Relaxed surfaces of GePt2 (I4/mmm)

Miller indices refer to the conventional cell with roughly a = 4.1 Å, c = 6.2 Å. A slab's termination, or an adsorbate's site, needn't be the most stable one. Unless it was free, the lattice is the bulk crystal's, which may come from another functional.

A (101) slab (3 Ge and 6 Pt atoms), relaxed in RPBE:
9
Lattice="4.0232 0 0 -2.0116 3.801 0 0 0 22.7541" pbc="T T F"
Pt 0 0.928 7.581
Ge 2.012 2.268 7.718
Pt 0 3.406 8.904
Pt 2.012 2.048 10.483
Ge 0 3.344 11.377
Pt 0 0.838 12.271
Pt 0 3.281 13.85
Ge 0 0.618 15.036
Pt 2.012 1.958 15.173
